Relaxed structures: Pm-3m SrTiO3(100) on P-4m2 Si3Ge(110) [diamond structure (100)]

2 cells of SrTiO3(100) on 1 of Si3Ge(110), with [01-1] along [1-10]; the film is strained by −0.4% and −0.9% in the plane and +0.6% along its normal. The learned potential PET-MAD placed the film on the substrate, for up to three pairs of terminations. DFT then relaxed up to 6 Å on each side of the interface, with the rest of the substrate held and the rest of the film rigid, and the same atoms of each slab alone.

The interface (9 Ge, 4 H, 30 O, 27 Si, 10 Sr and 10 Ti atoms), relaxed in r2SCAN+rVV10:
90
Lattice="5.4703 0 0 0 5.496 0 0 0 57.6" pbc="T T F"
H 4.9 2.248 6.547
H 3.181 0.549 6.553
Si 4.038 1.404 7.42
H 0.775 4.768 7.799
H 1.963 3.562 7.933
Ge 5.4 0.074 8.782
Si 2.776 2.713 8.84
Si 1.348 1.402 10.154
Si 4.125 4.102 10.154
Si 0.007 2.755 11.534
Ge 2.729 5.493 11.518
Si 4.098 1.408 12.889
Si 1.374 4.09 12.899
Ge 0 0 14.262
Si 2.735 2.748 14.262
Si 1.368 1.401 15.63
Si 4.103 4.095 15.63
Ge 2.735 0 16.997
Si 0 2.748 16.997
Si 4.103 1.401 18.365
Si 1.368 4.095 18.365
Ge 0 0 19.732
Si 2.735 2.748 19.732
Si 1.368 1.401 21.1
Si 4.103 4.095 21.1
Ge 2.735 0 22.468
Si 0 2.748 22.468
Si 4.103 1.401 23.835
Si 1.368 4.095 23.835
Ge 0 0 25.203
Si 2.735 2.748 25.203
Si 1.371 1.398 26.588
Si 4.104 4.092 26.562
Si 5.456 2.754 27.94
Ge 2.749 5.475 27.944
Si 4.118 1.384 29.327
Si 1.366 4.083 29.326
Ge 0.247 0.216 30.745
Si 2.529 2.518 30.701
Si 4.115 4.064 31.43
O 4.136 4.035 33.077
Ti 5.415 0.162 33.507
O 4.032 1.315 33.512
Ti 2.523 2.753 33.492
O 1.373 4.137 33.506
O 1.289 1.401 33.746
Sr 2.661 0.021 35.415
Sr 5.378 2.791 35.414
O 2.832 2.875 35.387
O 5.294 5.339 35.389
O 1.28 1.407 37.249
Ti 5.389 0.005 37.372
O 4.015 1.338 37.351
Ti 2.679 2.778 37.367
O 4.087 4.084 37.444
O 1.349 4.155 37.354
Sr 2.68 0.002 39.31
O 5.415 0.002 39.31
O 2.68 2.75 39.31
Sr 5.415 2.75 39.31
Ti 5.415 0.002 41.272
O 1.312 1.376 41.272
O 4.047 1.376 41.272
Ti 2.68 2.75 41.272
O 1.312 4.124 41.272
O 4.047 4.124 41.272
Sr 2.68 0.002 43.235
O 5.415 0.002 43.235
O 2.68 2.75 43.235
Sr 5.415 2.75 43.235
Ti 5.415 0.002 45.197
O 1.312 1.376 45.197
O 4.047 1.376 45.197
Ti 2.68 2.75 45.197
O 1.312 4.124 45.197
O 4.047 4.124 45.197
Sr 2.683 0.006 47.1
O 2.679 2.747 47.14
Sr 5.418 2.754 47.1
O 5.415 5.495 47.14
O 1.312 1.373 49.112
O 4.046 1.373 49.111
O 1.311 4.121 49.111
O 4.048 4.121 49.112
Ti 5.417 0.005 49.156
Ti 2.682 2.752 49.156
Sr 2.684 0.006 50.866
Sr 5.419 2.754 50.866
O 2.679 2.746 51.066
O 5.414 5.494 51.066

The strained slab of Pm-3m SrTiO3(100) alone (30 O, 10 Sr and 10 Ti atoms), relaxed in r2SCAN+rVV10:
50
Lattice="5.4703 0 0 0 5.496 0 0 0 30.72" pbc="T T F"
Ti 5.416 0.057 6.648
O 1.327 1.312 6.563
O 4.063 1.328 6.559
Ti 2.682 2.805 6.648
O 1.312 4.06 6.563
O 4.046 4.076 6.56
Sr 2.679 0.018 8.383
Sr 5.418 2.766 8.383
O 2.689 2.728 8.496
O 5.418 5.475 8.496
Ti 5.407 0.023 10.473
O 3.938 1.238 10.46
O 1.207 1.469 10.458
Ti 2.679 2.773 10.473
O 4.174 3.985 10.461
O 1.435 4.218 10.457
O 2.684 2.743 12.409
Sr 5.419 2.743 12.409
Sr 2.684 5.491 12.409
O 5.419 5.491 12.409
O 1.316 1.369 14.372
O 4.051 1.369 14.372
Ti 2.684 2.743 14.372
O 1.316 4.117 14.372
O 4.051 4.117 14.372
Ti 5.419 5.491 14.372
O 2.684 2.743 16.334
Sr 5.419 2.743 16.334
Sr 2.684 5.491 16.334
O 5.419 5.491 16.334
O 1.316 1.369 18.297
O 4.051 1.369 18.297
Ti 2.684 2.743 18.297
O 1.316 4.117 18.297
O 4.051 4.117 18.297
Ti 5.419 5.491 18.297
O 2.683 2.74 20.239
Sr 5.422 2.747 20.2
Sr 2.687 5.495 20.2
O 5.419 5.488 20.239
O 1.316 1.366 22.212
O 4.05 1.366 22.211
O 1.315 4.114 22.211
O 4.051 4.114 22.212
Ti 2.686 2.746 22.256
Ti 5.421 5.494 22.256
Sr 5.423 2.747 23.966
Sr 2.688 5.495 23.966
O 2.683 2.739 24.166
O 5.418 5.487 24.166

The interface (9 Ge, 4 H, 30 O, 27 Si, 10 Sr and 10 Ti atoms), relaxed in r2SCAN+rVV10:
90
Lattice="5.4703 0 0 0 5.496 0 0 0 57.6" pbc="T T F"
H 3.181 0.549 6.512
H 4.9 2.248 6.507
Si 4.038 1.404 7.379
H 0.775 4.768 7.759
H 1.963 3.562 7.893
Ge 5.4 0.074 8.741
Si 2.776 2.713 8.799
Si 1.348 1.402 10.113
Si 4.125 4.102 10.113
Si 0.007 2.755 11.493
Ge 2.729 5.493 11.477
Si 4.098 1.408 12.848
Si 1.374 4.09 12.858
Ge 0 0 14.221
Si 2.735 2.748 14.221
Si 1.368 1.401 15.589
Si 4.103 4.095 15.589
Ge 2.735 0 16.957
Si 0 2.748 16.957
Si 4.103 1.401 18.324
Si 1.368 4.095 18.324
Ge 0 0 19.692
Si 2.735 2.748 19.692
Si 1.368 1.401 21.059
Si 4.103 4.095 21.059
Ge 2.735 0 22.427
Si 0 2.748 22.427
Si 4.103 1.401 23.794
Si 1.368 4.095 23.794
Ge 0 0 25.162
Si 2.735 2.748 25.162
Si 1.377 1.395 26.545
Si 4.101 4.093 26.522
Si 5.46 2.752 27.886
Ge 2.749 5.475 27.913
Si 4.121 1.401 29.285
Si 1.342 4.09 29.287
Ge 0.234 0.222 30.735
Si 2.538 2.541 30.658
Si 3.996 4.176 31.528
O 3.947 4.205 33.209
Sr 3.949 1.465 33.55
O 1.16 1.564 33.568
Sr 1.223 4.191 33.559
O 2.562 0.056 35.352
O 5.258 0.118 35.399
Ti 1.209 1.472 35.357
O 2.633 2.843 35.422
O 5.318 2.918 35.433
Ti 3.947 4.221 35.541
O 1.208 1.479 37.419
Sr 3.942 1.484 37.443
Sr 1.206 4.229 37.444
O 3.927 4.255 37.393
O 2.571 0.114 39.376
O 5.306 0.114 39.376
Ti 1.203 1.488 39.376
O 2.571 2.862 39.376
O 5.306 2.862 39.376
Ti 3.938 4.236 39.376
O 1.203 1.488 41.338
Sr 3.938 1.488 41.338
Sr 1.203 4.236 41.338
O 3.938 4.236 41.338
O 2.571 0.114 43.301
O 5.306 0.114 43.301
Ti 1.203 1.488 43.301
O 2.571 2.862 43.301
O 5.306 2.862 43.301
Ti 3.938 4.236 43.301
O 1.203 1.488 45.264
Sr 3.938 1.488 45.264
Sr 1.203 4.236 45.264
O 3.938 4.236 45.264
O 2.577 0.101 47.209
O 5.319 0.097 47.21
Ti 1.188 1.508 47.192
O 2.583 2.845 47.21
O 5.312 2.849 47.209
Ti 3.924 4.256 47.192
O 1.214 1.478 49.167
O 3.949 4.226 49.167
Sr 3.925 1.505 49.265
Sr 1.19 4.253 49.265
Ti 1.163 1.515 51.012
Ti 3.898 4.263 51.012
O 2.606 0.094 51.106
O 5.341 0.093 51.108
O 2.606 2.841 51.108
O 5.341 2.842 51.106

The strained slab of Pm-3m SrTiO3(100) alone (30 O, 10 Sr and 10 Ti atoms), relaxed in r2SCAN+rVV10:
50
Lattice="5.4703 0 0 0 5.496 0 0 0 30.72" pbc="T T F"
O 1.204 1.483 6.553
O 3.943 4.231 6.553
Sr 3.942 1.488 6.753
Sr 1.205 4.236 6.753
O 2.611 0.148 8.511
O 5.347 0.072 8.512
Ti 1.206 1.488 8.468
O 5.27 2.82 8.513
O 2.536 2.896 8.511
Ti 3.941 4.236 8.468
O 1.206 1.484 10.477
Sr 3.942 1.487 10.52
Sr 1.206 4.236 10.52
O 3.94 4.232 10.477
O 2.573 0.111 12.427
O 5.308 0.111 12.427
Ti 1.206 1.485 12.427
O 2.573 2.859 12.427
O 5.308 2.859 12.427
Ti 3.941 4.233 12.427
O 1.206 1.485 14.389
Sr 3.941 1.485 14.389
Sr 1.206 4.233 14.389
O 3.941 4.233 14.389
O 2.573 0.111 16.352
O 5.308 0.111 16.352
Ti 1.206 1.485 16.352
O 2.573 2.859 16.352
O 5.308 2.859 16.352
Ti 3.941 4.233 16.352
O 1.206 1.485 18.315
Sr 3.941 1.485 18.315
Sr 1.206 4.233 18.315
O 3.941 4.233 18.315
Ti 1.191 1.506 20.244
Ti 3.926 4.254 20.244
O 2.58 0.098 20.261
O 5.321 0.095 20.261
O 2.586 2.843 20.261
O 5.315 2.846 20.261
O 1.217 1.476 22.218
O 3.952 4.224 22.218
Sr 3.928 1.503 22.316
Sr 1.192 4.251 22.316
Ti 1.165 1.513 24.063
Ti 3.9 4.261 24.063
O 2.608 0.091 24.157
O 5.343 0.09 24.159
O 2.608 2.838 24.159
O 5.343 2.839 24.157
